Relaxed structures from a DFT study of an O vacancy holding one H in amorphous In-Ga-Zn oxide (In:Ga:Zn = 2:1:2)

They can include metastable forms and reference structures, such as a clean host or a free molecule. Learned potentials proposed many of the starting structures, and made any amorphous part.

A periodic cell (Ga14HIn28O90Zn28, charge +1), relaxed in r2SCAN:
161
Lattice="12.6937 0 0 0 12.6937 0 0 0 12.6937" pbc="T T T"
Zn 12.098 4.318 0.116
O 9.99 0.249 0.176
In 10.374 9.117 0.173
Zn 6.696 9.906 0.242
O 3.901 6.321 0.291
O 8.72 10.483 0.359
Ga 5.664 6.577 0.487
O 6.954 8.011 0.457
O 0.359 12.57 0.574
O 2.748 1.747 1.18
In 2.733 4.766 1.157
Ga 4.582 2.03 1.32
O 2.369 8.992 1.312
In 1.079 10.655 1.26
O 5.767 11.245 1.33
In 11.501 1.112 1.469
O 4.625 3.85 1.547
Ga 9.037 11.9 1.547
In 7.992 2.713 1.741
In 12.227 7.333 1.685
O 11.753 5.066 1.837
O 10.044 7.828 1.845
O 11.981 9.665 1.762
O 7.881 0.658 1.984
O 1.58 6.509 2.028
In 8.175 7.048 2.052
O 6.272 6.147 2.169
In 4.026 10.634 2.331
O 9.989 2.548 2.485
O 5.181 1.018 2.718
O 10.545 12.127 2.708
Ga 2.792 7.789 2.784
O 4.485 8.688 2.757
Ga 6.469 12.269 2.821
O 2.182 11.422 2.912
O 2.075 3.833 2.968
Ga 10.537 4.242 3.016
In 1.892 1.734 3.056
O 8.01 11.181 3.051
O 12.584 1.533 3.175
O 9.213 5.526 3.248
O 7.132 3.646 3.271
In 5.245 4.66 3.434
In 0.659 5.216 3.485
Zn 11.322 10.407 3.468
O 3.786 6.385 3.847
O 12.187 7.048 3.764
O 7.667 8.148 3.761
In 9.35 0.583 4.034
Zn 10.236 7.197 4.011
In 5.691 7.617 4.032
O 5.146 11.463 4.067
O 1.953 8.526 4.372
O 11.75 4.142 4.477
In 8.429 9.898 4.585
O 10.318 9.072 4.674
Zn 1.844 10.701 4.702
In 4.662 0.821 4.777
O 7.349 0.875 4.754
O 4.946 3.026 4.83
O 2.629 1.164 4.915
Zn 12.191 2.167 5.009
Zn 6.919 2.764 4.961
Zn 0.011 8.485 5.018
Zn 8.179 5.406 5.052
O 6.29 5.826 5.075
O 12.554 10.532 5.058
O 10.312 1.858 5.316
O 1.251 5.497 5.568
O 9.472 11.756 5.568
H 1.71 4.642 5.681
O 9.893 6.111 5.724
In 3.014 7.322 5.773
O 4.946 8.298 5.974
O 7.128 10.426 6.104
In 5.003 10.501 6.237
O 2.961 10.791 6.241
O 7.999 3.759 6.255
In 11.831 5.314 6.309
Ga 1.502 1.76 6.357
Zn 4.256 3.77 6.447
Ga 9.546 2.802 6.637
O 12.029 7.465 6.574
In 7.567 12.528 6.553
O 5.35 12.666 6.599
In 11.186 11.141 6.65
O 3.772 5.672 6.879
Zn 5.863 6.703 6.88
O 2.338 3.356 7.065
O 7.876 7.716 7.146
In 9.992 7.688 7.082
O 10.867 3.812 7.435
O 2.062 8.141 7.5
O 8.516 1.657 7.746
O 5.18 2.63 7.677
O 10.047 9.668 7.827
Zn 2.061 10.199 7.818
Ga 2.319 5.06 7.851
O 2.115 0.857 7.954
Zn 4.323 0.871 8.005
In 7.79 9.639 8.034
O 0.165 10.719 8.133
Zn 0.356 7.571 8.189
O 11.074 12.643 8.224
In 6.978 3.409 8.273
O 6.385 5.488 8.313
O 0.638 5.62 8.354
O 8.178 11.782 8.433
O 5.86 10.555 8.493
Zn 0.419 12.617 8.632
Zn 7.943 6.551 8.835
Ga 9.53 0.634 8.971
O 9.957 6.46 8.962
Zn 2.188 2.521 9.166
O 4.619 7.372 9.326
Zn 2.818 7.935 9.299
Zn 11.353 9.987 9.316
In 10.442 4.268 9.409
O 3.1 9.92 9.47
O 5.408 0.578 9.643
O 8.393 4.184 9.628
O 3.001 4.666 9.555
O 12.051 8.184 9.716
O 7.294 8.393 9.729
Ga 6.74 12.011 9.668
O 0.48 3.224 9.793
In 4.95 5.451 9.924
O 10.445 2.107 10.035
In 5.288 9.246 10.012
O 5.78 3.504 10.343
O 8.427 0.383 10.518
In 1.11 5.194 10.524
O 0.414 0.442 10.573
Ga 10.881 7 10.631
Ga 12.179 2.053 10.74
O 3.1 1.882 10.759
Ga 4.931 1.956 10.799
O 11.543 5.25 10.944
O 1.919 7.216 10.883
O 10.797 10.568 11.113
O 6.441 11.041 11.228
Zn 7.381 4.166 11.317
Zn 0.584 8.568 11.254
Zn 2.941 10.483 11.276
Zn 7.658 7.505 11.365
Zn 9.178 11.607 11.477
O 6.432 5.896 11.574
O 9.498 7.691 11.576
Zn 12.27 11.693 11.626
Zn 9.352 1.771 11.733
O 1.011 10.322 11.796
O 4.452 9.194 11.912
In 2.03 0.767 12.173
Zn 5.223 12.158 12.345
O 1.306 4.469 12.435
O 11.972 7.697 12.37
Zn 3.054 7.953 12.439
O 5.45 1.419 12.5
O 11.756 2.446 12.494
O 8.438 3.23 12.542
O 3.302 11.856 12.552

A periodic cell (Ga14HIn28O90Zn28, charge +1), relaxed in HSE06:
161
Lattice="12.6937 0 0 0 12.6937 0 0 0 12.6937" pbc="T T T"
Zn 12.119 4.324 0.106
O 9.994 0.269 0.188
In 10.381 9.112 0.171
Zn 6.715 9.924 0.244
O 3.918 6.32 0.31
O 8.745 10.494 0.379
Ga 5.679 6.571 0.479
O 6.952 8.02 0.461
O 0.371 12.546 0.581
O 2.757 1.704 1.219
In 2.727 4.798 1.167
Ga 4.578 2.031 1.342
O 2.362 8.959 1.303
In 1.095 10.624 1.255
O 5.772 11.242 1.357
In 11.512 1.116 1.462
O 4.59 3.848 1.574
Ga 9.05 11.917 1.553
In 8.031 2.704 1.741
In 12.217 7.333 1.689
O 11.758 5.099 1.816
O 10.028 7.834 1.83
O 11.991 9.658 1.76
O 7.894 0.662 1.995
O 1.568 6.512 2.049
In 8.163 7.077 2.063
O 6.283 6.147 2.159
O 10.023 2.592 2.424
In 4.05 10.64 2.374
O 5.202 1.023 2.732
O 10.548 12.135 2.716
Ga 2.78 7.793 2.79
O 4.464 8.7 2.789
Ga 6.483 12.282 2.834
O 2.036 3.851 2.941
O 2.191 11.356 2.911
Ga 10.535 4.276 2.974
In 1.881 1.779 3.07
O 8.032 11.213 3.087
O 12.591 1.514 3.16
O 7.143 3.641 3.246
O 9.207 5.548 3.235
In 5.269 4.662 3.419
In 0.65 5.23 3.494
Zn 11.315 10.397 3.464
O 7.622 8.178 3.746
O 3.788 6.388 3.848
O 12.169 7.051 3.762
Zn 10.223 7.21 4.008
In 5.669 7.613 4.037
In 9.344 0.517 4.066
O 5.155 11.476 4.079
O 11.726 4.155 4.444
O 1.937 8.502 4.387
O 10.285 9.083 4.649
In 8.404 9.893 4.597
Zn 1.828 10.672 4.708
In 4.656 0.825 4.771
O 7.361 0.861 4.766
O 4.96 3.027 4.807
O 2.635 1.177 4.9
Zn 6.929 2.752 4.931
Zn 12.167 2.163 4.979
Zn 8.173 5.393 5.036
Zn 12.69 8.467 5.035
O 6.285 5.829 5.063
O 12.534 10.511 5.076
O 10.284 1.862 5.278
O 1.195 5.481 5.578
O 9.47 11.737 5.605
H 1.635 4.623 5.742
O 9.864 6.135 5.722
In 3.01 7.331 5.777
O 4.935 8.302 5.969
O 7.114 10.435 6.11
O 7.998 3.746 6.242
In 5 10.508 6.234
O 2.967 10.777 6.237
Ga 1.507 1.783 6.348
In 11.78 5.313 6.256
Zn 4.248 3.77 6.412
Ga 9.543 2.791 6.62
O 11.999 7.44 6.587
In 7.556 12.526 6.563
O 5.347 12.675 6.589
In 11.185 11.131 6.668
O 3.771 5.69 6.874
Zn 5.816 6.675 6.872
O 2.331 3.402 6.967
In 9.981 7.68 7.108
O 7.883 7.757 7.145
O 10.846 3.831 7.417
O 2.05 8.135 7.499
O 8.527 1.647 7.731
O 5.191 2.66 7.664
O 10.051 9.663 7.833
Zn 2.058 10.187 7.816
Ga 2.339 5.043 7.856
O 2.118 0.91 7.959
Zn 4.366 0.897 8.009
In 7.789 9.658 8.037
O 0.166 10.736 8.14
Zn 0.351 7.536 8.185
O 11.075 12.653 8.206
In 6.984 3.42 8.253
O 6.395 5.489 8.314
O 0.688 5.621 8.397
O 8.162 11.784 8.432
O 5.864 10.558 8.508
Zn 0.417 12.637 8.63
Zn 7.911 6.604 8.819
Ga 9.54 0.643 8.961
O 9.921 6.451 8.969
Zn 2.192 2.504 9.224
O 4.623 7.351 9.332
Zn 2.827 7.932 9.293
Zn 11.361 9.97 9.321
In 10.425 4.266 9.396
O 3.023 4.626 9.546
O 3.114 9.912 9.455
O 8.393 4.116 9.618
O 5.435 0.6 9.652
O 12.043 8.165 9.714
O 7.288 8.409 9.732
Ga 6.742 12.01 9.682
O 0.493 3.225 9.809
In 4.959 5.436 9.917
O 10.464 2.113 10.034
In 5.282 9.233 9.994
O 5.764 3.507 10.353
O 8.462 0.367 10.507
In 1.129 5.191 10.516
O 0.424 0.447 10.577
Ga 10.871 6.989 10.627
Ga 12.189 2.054 10.748
O 3.11 1.862 10.804
Ga 4.937 1.957 10.825
O 11.531 5.242 10.919
O 1.927 7.211 10.875
O 10.822 10.564 11.124
O 6.452 11.06 11.246
Zn 7.379 4.161 11.304
Zn 0.574 8.536 11.261
Zn 2.947 10.469 11.268
Zn 7.661 7.526 11.375
Zn 9.217 11.611 11.493
O 6.442 5.902 11.567
O 9.503 7.716 11.559
Zn 12.312 11.676 11.622
Zn 9.342 1.771 11.715
O 1.027 10.291 11.8
O 4.456 9.186 11.88
In 2.039 0.752 12.207
O 1.324 4.505 12.429
O 11.96 7.685 12.382
Zn 3.071 7.942 12.434
Zn 5.225 12.161 12.369
O 5.446 1.425 12.524
O 11.81 2.442 12.504
O 8.411 3.209 12.536
O 3.309 11.852 12.53

A periodic cell (Ga14HIn28O90Zn28, charge +1), relaxed in r2SCAN:
161
Lattice="12.6937 0 0 0 12.6937 0 0 0 12.6937" pbc="T T T"
Zn 12.145 4.306 0.096
O 10.025 0.286 0.193
In 10.427 9.132 0.243
Zn 6.781 9.945 0.283
O 3.901 6.379 0.401
O 8.777 10.512 0.392
Ga 5.677 6.61 0.507
O 6.976 8.044 0.491
O 0.394 12.587 0.564
O 2.763 1.769 1.18
In 2.716 4.78 1.173
Ga 4.599 2.062 1.322
O 2.401 8.997 1.306
In 1.108 10.654 1.252
O 5.777 11.263 1.323
In 11.549 1.126 1.473
O 4.626 3.879 1.543
Ga 9.06 11.951 1.574
In 12.225 7.187 1.72
O 11.993 9.709 1.75
In 8.04 2.739 1.78
O 11.775 5.03 1.815
O 7.862 0.681 1.912
O 10.084 7.832 1.914
O 1.589 6.487 2.103
In 8.213 7.037 2.079
O 6.307 6.161 2.181
In 4.059 10.635 2.337
O 10.014 2.543 2.618
O 5.2 1.046 2.72
O 10.569 12.173 2.731
Ga 2.833 7.795 2.758
O 4.529 8.694 2.754
Ga 6.493 12.307 2.792
O 2.219 11.447 2.885
O 2.108 3.826 2.986
O 8.011 11.202 3.03
In 1.913 1.734 3.058
Ga 10.633 4.274 3.066
O 12.601 1.54 3.202
O 7.131 3.678 3.272
O 9.269 5.529 3.29
In 5.245 4.679 3.434
Zn 11.353 10.423 3.447
In 0.886 5.266 3.757
O 3.793 6.387 3.836
O 12.213 7.023 3.817
O 7.709 8.15 3.792
In 9.481 0.676 4.091
Zn 10.267 7.257 4.069
In 5.718 7.632 4.05
O 5.179 11.487 4.063
O 1.995 8.565 4.341
O 11.844 4.176 4.534
In 8.436 9.938 4.569
O 7.465 0.942 4.744
O 10.345 9.163 4.698
Zn 1.895 10.718 4.669
In 4.688 0.849 4.772
O 4.961 3.042 4.842
O 2.654 1.133 4.902
Zn 12.281 2.235 5.043
Zn 6.932 2.805 4.965
Zn 0.081 8.472 5.022
O 12.617 10.531 5.024
Zn 8.202 5.469 5.059
O 6.303 5.851 5.086
O 10.446 1.807 5.529
O 9.51 11.777 5.568
O 1.295 5.687 5.79
O 9.93 6.157 5.762
In 2.993 7.317 5.756
O 4.935 8.327 5.966
O 7.155 10.464 6.111
O 8.015 3.823 6.238
In 5.025 10.525 6.203
O 2.979 10.823 6.23
Ga 1.577 1.745 6.366
In 11.895 5.415 6.36
Zn 4.282 3.792 6.472
In 7.601 12.566 6.531
Ga 9.554 2.915 6.646
O 11.996 7.634 6.634
In 11.205 10.985 6.566
O 5.401 12.689 6.579
O 3.827 5.689 6.865
Zn 5.765 6.671 6.893
O 2.406 3.28 7.132
In 9.98 7.689 7.172
O 7.887 7.777 7.167
H 11.022 0.82 7.272
O 10.869 3.895 7.464
Ga 2.147 5.087 7.528
O 2.061 8.16 7.507
O 8.5 1.739 7.739
O 5.234 2.64 7.672
Zn 2.079 10.168 7.774
O 2.279 0.826 7.944
O 10.054 9.714 7.88
O 10.978 0.143 7.976
Zn 4.372 0.884 8
In 7.802 9.692 8.044
O 0.125 10.79 8.143
Zn 0.366 7.588 8.224
In 6.999 3.435 8.3
O 6.416 5.506 8.329
O 0.539 5.626 8.351
O 8.198 11.861 8.445
O 5.89 10.601 8.518
Zn 0.817 12.507 8.697
Zn 7.885 6.651 8.863
Ga 9.422 0.718 9.004
O 9.899 6.488 9.043
Zn 2.302 2.668 9.126
O 4.668 7.412 9.277
Zn 2.854 7.944 9.287
In 10.43 4.301 9.437
O 2.946 4.749 9.376
O 3.087 9.953 9.443
Zn 11.368 9.961 9.359
O 5.428 0.608 9.657
O 8.403 4.098 9.697
Ga 6.743 12.032 9.692
O 0.511 3.205 9.764
O 12.054 8.18 9.763
O 7.331 8.455 9.769
In 4.891 5.458 9.853
O 10.462 2.071 10.027
In 5.314 9.272 10.021
O 5.747 3.552 10.365
O 0.441 0.407 10.535
In 1.137 5.191 10.452
O 8.408 0.415 10.572
O 3.102 1.931 10.744
Ga 12.214 2.033 10.696
Ga 10.883 7.003 10.698
Ga 4.934 1.982 10.808
O 1.951 7.219 10.862
O 11.555 5.251 10.955
O 10.807 10.607 11.112
O 6.469 11.051 11.249
Zn 0.608 8.537 11.299
Zn 2.939 10.498 11.255
Zn 7.35 4.201 11.36
Zn 7.676 7.532 11.401
Zn 9.197 11.638 11.511
O 6.411 5.944 11.573
Zn 12.291 11.697 11.644
O 9.515 7.715 11.654
Zn 9.385 1.82 11.767
O 1.016 10.312 11.794
O 4.432 9.213 11.883
In 2.054 0.806 12.164
Zn 5.231 12.171 12.342
O 1.342 4.508 12.391
O 11.996 7.678 12.42
Zn 3.067 7.959 12.42
O 5.448 1.435 12.501
O 11.799 2.43 12.463
O 3.309 11.884 12.509
O 8.459 3.276 12.574

A periodic cell (Ga14HIn28O90Zn28, charge +1), relaxed in HSE06:
161
Lattice="12.6937 0 0 0 12.6937 0 0 0 12.6937" pbc="T T T"
Zn 12.154 4.3 0.089
O 10.034 0.302 0.208
In 10.433 9.13 0.251
Zn 6.801 9.961 0.281
O 3.916 6.378 0.417
O 8.799 10.521 0.415
Ga 5.69 6.607 0.503
O 6.976 8.051 0.499
O 0.415 12.564 0.566
O 2.76 1.733 1.207
In 2.704 4.81 1.185
In 1.113 10.62 1.245
Ga 4.585 2.063 1.335
O 2.392 8.966 1.296
O 5.757 11.247 1.332
In 11.57 1.105 1.463
O 4.581 3.875 1.576
Ga 9.059 11.972 1.584
In 12.193 7.15 1.716
O 11.978 9.732 1.738
O 7.814 0.663 1.831
In 8.053 2.702 1.781
O 11.731 5.024 1.799
O 10.07 7.819 1.896
O 1.567 6.484 2.12
In 8.201 7.054 2.099
O 6.314 6.162 2.175
In 4.068 10.627 2.367
O 5.213 1.054 2.727
O 9.999 2.54 2.65
O 10.56 12.193 2.742
Ga 2.816 7.791 2.761
O 4.502 8.696 2.786
Ga 6.49 12.31 2.77
O 2.22 11.382 2.878
O 2.056 3.847 2.966
In 1.894 1.778 3.063
Ga 10.611 4.279 3.067
O 8.015 11.236 3.051
O 12.596 1.538 3.19
O 7.123 3.665 3.235
O 9.259 5.544 3.305
In 5.263 4.68 3.427
Zn 11.339 10.422 3.443
In 0.871 5.28 3.772
O 3.793 6.382 3.833
O 12.197 7.021 3.806
O 7.667 8.181 3.776
In 9.53 0.67 4.134
Zn 10.259 7.255 4.081
In 5.699 7.625 4.05
O 5.181 11.498 4.061
O 1.977 8.538 4.352
O 11.828 4.191 4.53
In 8.42 9.943 4.563
O 10.314 9.165 4.667
Zn 1.875 10.686 4.67
In 4.686 0.86 4.757
O 7.527 0.956 4.75
O 4.98 3.045 4.84
O 2.667 1.158 4.878
Zn 6.953 2.808 4.939
Zn 12.287 2.25 5.037
Zn 0.063 8.457 5.027
O 12.594 10.513 5.036
Zn 8.205 5.475 5.078
O 6.302 5.855 5.077
O 10.474 1.794 5.574
O 9.524 11.767 5.585
O 1.274 5.682 5.795
O 9.928 6.171 5.782
In 2.99 7.317 5.754
O 4.925 8.329 5.955
O 7.149 10.474 6.106
O 8.029 3.817 6.23
In 5.028 10.533 6.167
O 2.991 10.804 6.214
Ga 1.6 1.752 6.362
In 11.883 5.416 6.361
Zn 4.287 3.781 6.473
In 7.602 12.565 6.52
O 5.41 0.006 6.551
O 11.98 7.623 6.643
In 11.207 10.982 6.581
Ga 9.563 2.916 6.658
O 3.814 5.689 6.848
Zn 5.729 6.652 6.883
O 2.419 3.285 7.134
H 10.984 0.805 7.24
In 9.98 7.686 7.2
O 7.904 7.813 7.169
O 10.856 3.921 7.477
Ga 2.146 5.084 7.528
O 2.059 8.142 7.507
O 8.508 1.751 7.745
O 5.253 2.65 7.682
Zn 2.089 10.151 7.763
O 2.291 0.832 7.935
O 10.06 9.716 7.881
O 10.97 0.152 7.965
Zn 4.407 0.884 8.001
In 7.805 9.712 8.041
O 0.13 10.805 8.138
Zn 0.364 7.568 8.223
In 7.01 3.44 8.292
O 6.419 5.502 8.32
O 0.549 5.616 8.357
O 8.186 11.876 8.428
O 5.906 10.606 8.53
Zn 0.819 12.526 8.695
Zn 7.857 6.688 8.849
Ga 9.429 0.728 8.998
Zn 2.303 2.669 9.133
O 9.874 6.487 9.052
O 4.684 7.397 9.276
Zn 2.873 7.94 9.284
In 10.409 4.308 9.444
O 2.955 4.761 9.374
O 3.106 9.945 9.422
Zn 11.374 9.957 9.362
O 5.449 0.62 9.668
O 8.397 4.069 9.699
Ga 6.75 12.031 9.698
O 0.525 3.209 9.786
In 4.9 5.449 9.844
O 12.047 8.17 9.762
O 7.33 8.468 9.769
O 10.473 2.082 10.035
In 5.316 9.265 10.001
O 5.732 3.562 10.378
In 1.149 5.189 10.449
O 0.447 0.414 10.536
O 8.442 0.394 10.561
Ga 12.221 2.036 10.702
Ga 10.873 7.003 10.696
O 3.101 1.929 10.754
Ga 4.929 1.987 10.816
O 1.951 7.217 10.85
O 11.542 5.251 10.942
O 10.833 10.606 11.119
Zn 2.946 10.483 11.24
Zn 0.596 8.511 11.306
O 6.485 11.065 11.26
Zn 7.347 4.197 11.363
Zn 7.681 7.556 11.413
Zn 9.234 11.638 11.53
O 6.425 5.951 11.574
O 9.524 7.749 11.639
Zn 12.332 11.682 11.637
Zn 9.369 1.812 11.757
O 4.432 9.2 11.845
O 1.034 10.284 11.796
In 2.065 0.801 12.174
Zn 5.237 12.178 12.349
O 1.346 4.553 12.395
O 11.987 7.67 12.436
Zn 3.082 7.945 12.413
O 5.426 1.448 12.511
O 11.85 2.415 12.477
O 3.318 11.894 12.458
O 8.446 3.259 12.583

A periodic cell (Ga14HIn28O90Zn28, charge +1), relaxed in r2SCAN:
161
Lattice="12.6937 0 0 0 12.6937 0 0 0 12.6937" pbc="T T T"
Zn 12.179 4.381 0.045
O 9.985 0.308 0.156
In 10.403 9.141 0.208
Zn 6.706 9.931 0.192
O 3.89 6.404 0.405
O 8.722 10.52 0.372
Ga 5.665 6.581 0.505
O 6.938 8.042 0.465
O 0.383 12.589 0.554
O 2.766 1.81 1.106
Ga 4.606 2.09 1.242
In 2.725 4.798 1.163
O 2.444 9.053 1.335
In 1.129 10.698 1.256
O 5.79 11.283 1.272
In 11.533 1.118 1.423
O 4.65 3.895 1.53
Ga 9.064 11.956 1.527
O 11.831 5.207 1.711
In 12.295 7.345 1.707
O 12.037 9.71 1.76
In 8.114 2.827 1.915
O 10.078 7.918 1.92
O 7.952 0.744 2.025
In 8.202 7.121 2.022
O 1.635 6.536 2.089
O 6.342 6.12 2.155
In 4.066 10.613 2.297
O 10.185 2.692 2.534
O 5.215 1.065 2.625
O 4.574 8.68 2.746
O 10.569 12.181 2.693
Ga 6.488 12.301 2.739
Ga 2.875 7.814 2.775
O 2.04 3.823 2.941
Ga 10.665 4.482 2.896
O 2.253 11.483 2.89
In 1.99 1.735 3.01
O 0.021 1.348 3.136
O 8.044 11.255 3.058
O 9.241 5.592 3.175
In 5.304 4.657 3.424
Zn 11.37 10.437 3.443
O 7.222 3.675 3.484
In 0.95 5.357 3.747
O 12.244 7.079 3.795
O 7.681 8.156 3.761
O 3.804 6.371 3.85
Zn 10.283 7.297 4.028
O 5.185 11.497 3.979
In 9.306 0.511 4.057
In 5.717 7.604 4.07
Zn 11.81 2.376 4.368
O 11.846 4.289 4.414
O 2.03 8.563 4.364
In 8.414 9.907 4.563
In 4.748 0.817 4.683
O 4.846 3.017 4.747
O 10.338 9.183 4.681
Zn 1.898 10.727 4.668
O 7.384 0.956 4.789
O 2.641 1.075 4.885
Zn 8.227 5.338 4.954
Zn 0.098 8.503 5.043
O 12.61 10.541 5.02
O 6.324 5.814 5.093
Zn 6.837 2.8 5.225
O 10.379 1.737 5.366
O 9.474 11.73 5.588
O 9.939 6.137 5.665
O 1.328 5.61 5.798
In 3.017 7.303 5.793
O 4.943 8.314 5.975
O 7.13 10.408 6.088
O 2.967 10.872 6.246
O 8.165 3.817 6.282
In 11.914 5.411 6.344
In 5.005 10.498 6.297
Zn 4.388 3.889 6.414
In 7.627 12.519 6.537
O 5.482 12.633 6.468
Ga 2.222 1.46 6.621
Ga 9.659 2.795 6.641
O 11.986 7.595 6.602
In 11.159 10.947 6.592
O 3.857 5.688 6.909
Zn 5.919 6.727 6.89
In 9.941 7.622 7.113
O 2.589 3.216 7.178
O 7.822 7.712 7.161
O 5.685 2.692 7.257
O 10.94 3.852 7.421
O 2.049 8.164 7.494
H 3.267 0.618 7.61
Ga 2.187 5.039 7.562
O 0.834 1.3 7.732
O 8.62 1.655 7.743
O 9.962 9.601 7.822
Zn 2.036 10.206 7.791
Zn 4.803 1.083 7.854
In 7.759 9.651 8.022
O 0.123 10.636 8.071
Zn 0.334 7.621 8.207
In 7.209 3.515 8.317
O 0.556 5.632 8.333
O 6.462 5.519 8.356
O 8.117 11.791 8.441
O 10.859 12.262 8.434
O 5.818 10.568 8.462
Zn 0.095 12.538 8.63
Zn 7.928 6.655 8.909
Ga 9.47 0.589 9.023
O 9.917 6.456 8.997
Zn 1.885 2.552 9.088
O 4.646 7.417 9.28
Zn 2.829 7.944 9.268
Zn 11.243 10.043 9.305
In 10.576 4.245 9.429
O 2.914 4.769 9.393
O 3.088 9.943 9.44
O 5.545 0.725 9.573
O 11.995 8.229 9.726
Ga 6.739 12.041 9.689
O 8.514 4.109 9.795
In 4.876 5.463 9.801
O 7.308 8.466 9.774
O 0.27 3.321 9.855
In 5.27 9.28 10.005
O 10.404 2.028 10.082
O 5.728 3.545 10.249
In 1.136 5.264 10.457
O 0.386 0.44 10.571
O 8.353 0.355 10.564
O 3.002 1.864 10.554
Ga 4.832 2.017 10.703
Ga 10.848 7.033 10.653
Ga 12.12 2.015 10.791
O 1.932 7.275 10.875
O 11.56 5.325 10.968
Zn 0.557 8.593 11.23
Zn 2.926 10.512 11.237
O 10.803 10.556 11.166
O 6.364 11.055 11.199
Zn 7.308 4.187 11.363
Zn 7.641 7.503 11.386
Zn 9.221 11.623 11.484
O 6.379 5.918 11.563
Zn 12.295 11.675 11.626
Zn 9.204 1.805 11.733
O 9.48 7.683 11.653
O 1.028 10.325 11.803
O 4.438 9.235 11.902
In 2.018 0.815 12.108
Zn 5.181 12.193 12.313
O 5.358 1.457 12.384
O 1.392 4.508 12.36
O 11.985 7.743 12.402
Zn 3.057 7.991 12.424
O 11.841 2.488 12.542
O 3.272 11.902 12.5
O 8.312 3.217 12.637

A periodic cell (Ga14HIn28O90Zn28, charge +1), relaxed in HSE06:
161
Lattice="12.6937 0 0 0 12.6937 0 0 0 12.6937" pbc="T T T"
Zn 12.192 4.38 0.037
O 9.993 0.323 0.17
In 10.405 9.135 0.197
Zn 6.723 9.955 0.2
O 3.909 6.403 0.41
O 8.746 10.534 0.383
Ga 5.682 6.578 0.496
O 6.934 8.057 0.471
O 0.401 12.561 0.555
O 2.764 1.775 1.14
In 2.719 4.837 1.173
Ga 4.596 2.094 1.261
O 2.442 9.023 1.326
In 1.144 10.665 1.252
O 5.786 11.289 1.288
In 11.559 1.101 1.408
Ga 9.078 11.966 1.537
O 4.61 3.895 1.561
O 11.803 5.243 1.675
In 12.281 7.355 1.706
O 12.045 9.704 1.758
In 8.15 2.813 1.91
O 10.056 7.933 1.895
O 7.97 0.746 2.037
In 8.187 7.154 2.04
O 6.354 6.121 2.142
O 1.622 6.545 2.106
In 4.088 10.621 2.341
O 10.207 2.741 2.511
O 5.242 1.087 2.636
O 10.573 12.188 2.703
Ga 6.497 12.318 2.743
Ga 2.864 7.822 2.784
O 4.551 8.695 2.781
O 2.005 3.862 2.928
Ga 10.657 4.53 2.873
O 2.254 11.409 2.895
In 1.97 1.804 3.022
O 0.019 1.372 3.115
O 8.055 11.272 3.077
O 9.24 5.636 3.187
O 7.236 3.679 3.446
In 5.329 4.662 3.414
Zn 11.361 10.42 3.442
O 7.631 8.189 3.75
In 0.935 5.384 3.757
O 3.812 6.377 3.848
O 12.228 7.09 3.784
Zn 10.276 7.299 4.042
O 5.198 11.524 3.978
In 9.3 0.461 4.081
In 5.693 7.605 4.078
Zn 11.744 2.405 4.296
O 11.831 4.316 4.392
O 2.015 8.533 4.383
In 8.388 9.907 4.569
In 4.749 0.825 4.68
O 4.88 3.024 4.746
O 10.3 9.181 4.662
Zn 1.882 10.686 4.679
O 7.395 0.944 4.8
O 2.652 1.115 4.865
Zn 8.232 5.345 4.962
O 12.583 10.519 5.041
O 6.327 5.822 5.08
Zn 0.083 8.485 5.062
Zn 6.864 2.798 5.182
O 10.356 1.74 5.336
O 9.465 11.715 5.614
O 9.934 6.14 5.688
O 1.302 5.598 5.799
In 3.019 7.301 5.799
O 4.935 8.316 5.979
O 7.118 10.409 6.096
O 2.971 10.848 6.247
O 8.167 3.805 6.272
In 11.9 5.396 6.34
In 5 10.498 6.335
Zn 4.39 3.878 6.413
In 7.612 12.51 6.541
O 5.477 12.635 6.462
Ga 2.228 1.467 6.606
Ga 9.658 2.781 6.632
O 11.967 7.571 6.612
In 11.149 10.949 6.611
O 3.84 5.682 6.888
Zn 5.918 6.728 6.881
In 9.936 7.613 7.136
O 2.59 3.211 7.18
O 7.827 7.733 7.164
O 5.677 2.701 7.286
O 10.924 3.851 7.422
O 2.044 8.14 7.499
H 3.274 0.617 7.581
Ga 2.187 5.029 7.561
O 0.854 1.281 7.72
O 8.623 1.654 7.736
O 9.962 9.595 7.827
Zn 2.024 10.185 7.792
Zn 4.824 1.078 7.868
In 7.762 9.661 8.025
O 0.111 10.64 8.079
Zn 0.334 7.577 8.204
In 7.212 3.528 8.292
O 6.463 5.518 8.349
O 0.562 5.603 8.334
O 8.102 11.797 8.439
O 10.854 12.285 8.401
O 5.822 10.559 8.464
Zn 0.083 12.545 8.633
Zn 7.905 6.682 8.903
Ga 9.475 0.601 9.012
O 9.895 6.447 9
Zn 1.882 2.512 9.085
O 4.666 7.408 9.29
Zn 2.85 7.935 9.267
Zn 11.255 10.007 9.307
In 10.55 4.244 9.422
O 2.93 4.793 9.383
O 3.099 9.933 9.422
O 5.546 0.723 9.596
O 11.995 8.2 9.723
Ga 6.752 12.052 9.709
O 8.503 4.074 9.779
In 4.884 5.458 9.794
O 7.309 8.478 9.774
O 0.302 3.31 9.87
In 5.272 9.276 9.996
O 10.418 2.037 10.083
O 5.709 3.555 10.269
In 1.157 5.245 10.45
O 8.382 0.345 10.556
O 0.388 0.441 10.576
O 3.001 1.861 10.57
Ga 10.845 7.016 10.649
Ga 4.827 2.022 10.718
Ga 12.131 2.02 10.794
O 11.549 5.307 10.944
O 1.934 7.262 10.863
Zn 0.552 8.56 11.233
Zn 2.927 10.501 11.222
O 10.825 10.554 11.164
O 6.373 11.065 11.207
Zn 7.306 4.18 11.357
Zn 7.645 7.53 11.4
Zn 9.259 11.631 11.497
O 6.402 5.926 11.563
O 9.488 7.705 11.628
Zn 12.336 11.652 11.619
Zn 9.208 1.806 11.724
O 1.043 10.29 11.807
O 4.433 9.233 11.871
In 2.025 0.814 12.124
Zn 5.178 12.197 12.323
O 5.34 1.468 12.4
O 1.403 4.539 12.365
O 11.974 7.736 12.407
Zn 3.072 7.98 12.418
O 11.883 2.476 12.549
O 3.273 11.911 12.458
O 8.3 3.201 12.636
